Relaxed structures: Ca0.5Pb0.5SnO3/NaSbO3 on SrTiO3(001)

Each layer is strained to the substrate's lattice, and an alloy is one ordered cell. In a superlattice, the layers' middles were held while the interfaces relaxed.

A superlattice of the two layers (Ca5Na13O72Pb6Sb13Sn11), relaxed in r2SCAN:
120
Lattice="5.524 0 0 0 5.524 0 0 0 47.4875" pbc="T T T"
Sn 0.028 0.032 0.01
Sb 2.761 2.788 0.009
O 3.858 1.192 0.441
O 4.314 3.963 0.399
O 2.431 2.929 2.026
O 0.453 0.014 2.062
Pb 5.497 2.643 2.053
Ca 2.803 5.32 2.056
O 3.818 1.076 3.773
O 4.376 3.911 3.834
Sn 5.517 0.008 4.122
Sn 2.761 2.761 4.128
O 1.131 1.629 4.428
O 1.695 4.454 4.447
O 5.064 0.032 6.184
Ca 2.723 0.201 6.175
O 3.108 2.57 6.186
Pb 0.015 2.892 6.192
O 1.705 4.46 7.891
O 1.12 1.638 7.959
Sn 0 0 8.246
Sn 2.762 2.762 8.246
O 4.404 3.886 8.533
O 3.819 1.064 8.602
Pb 5.507 2.631 10.308
O 2.415 2.96 10.308
Ca 2.797 5.321 10.308
O 0.461 5.494 10.308
O 3.819 1.064 12.014
O 4.404 3.886 12.083
Sn 0 0 12.37
Sn 2.762 2.762 12.37
O 1.12 1.638 12.657
O 1.705 4.46 12.725
O 5.063 0.03 14.431
Ca 2.727 0.203 14.431
O 3.109 2.564 14.431
Pb 0.017 2.893 14.431
O 1.701 4.46 16.129
O 1.117 1.639 16.205
Sn 5.518 0.001 16.48
Sn 2.761 2.764 16.483
O 4.405 3.883 16.746
O 3.812 1.061 16.835
Pb 5.508 2.641 18.54
O 2.435 2.966 18.534
Ca 2.782 5.331 18.541
O 0.444 5.482 18.531
O 3.851 1.086 20.224
O 4.405 3.879 20.372
Sn 2.758 2.751 20.592
Sn 0.01 5.522 20.585
O 1.094 1.657 20.799
O 1.664 4.416 20.919
Na 2.74 0.14 22.561
Pb 0.047 2.885 22.558
O 5.104 0.039 22.692
O 3.085 2.589 22.687
O 1.607 4.354 24.261
O 1.194 1.571 24.37
Sb 5.519 0.003 24.61
Sb 2.78 2.756 24.619
O 4.363 3.938 24.931
O 3.961 1.201 24.996
O 0.49 0.079 26.515
Na 5.495 2.576 26.537
O 2.283 2.91 26.516
Na 2.8 5.346 26.523
O 3.933 1.179 28.07
O 4.357 3.939 28.074
Sb 2.766 2.765 28.42
Sb 0.001 5.521 28.419
O 1.167 1.588 28.745
O 1.595 4.346 28.772
Na 2.719 0.19 30.326
O 3.259 2.638 30.319
Na 0.046 2.948 30.322
O 5.028 5.408 30.318
O 1.167 1.585 31.875
O 1.595 4.347 31.875
Sb 0 0 32.22
Sb 2.762 2.762 32.22
O 3.929 1.177 32.565
O 4.357 3.939 32.565
O 0.491 0.118 34.128
Na 5.479 2.575 34.128
O 2.271 2.88 34.128
Na 2.807 5.337 34.128
O 3.929 1.177 35.692
O 4.357 3.939 35.692
Sb 0 0 36.037
Sb 2.762 2.762 36.037
O 1.167 1.585 36.382
O 1.595 4.347 36.382
Na 2.717 0.187 37.945
O 3.253 2.644 37.945
Na 0.045 2.949 37.945
O 5.033 5.406 37.945
O 1.17 1.58 39.507
O 1.596 4.342 39.505
Sb 2.764 2.758 39.856
Sb 0.004 5.52 39.856
O 3.933 1.172 40.197
O 4.361 3.934 40.196
O 0.501 0.11 41.765
Na 5.485 2.566 41.757
O 2.273 2.875 41.761
Na 2.815 5.329 41.764
O 3.943 1.174 43.313
O 4.367 3.924 43.316
Sb 2.778 2.751 43.67
Sb 0.009 5.515 43.675
O 1.194 1.567 44.027
O 1.607 4.326 44.028
Na 0.044 2.959 45.525
Na 2.754 0.172 45.555
O 3.264 2.624 45.593
O 5.054 5.392 45.553
O 1.117 1.746 47.255
O 1.739 4.451 47.289
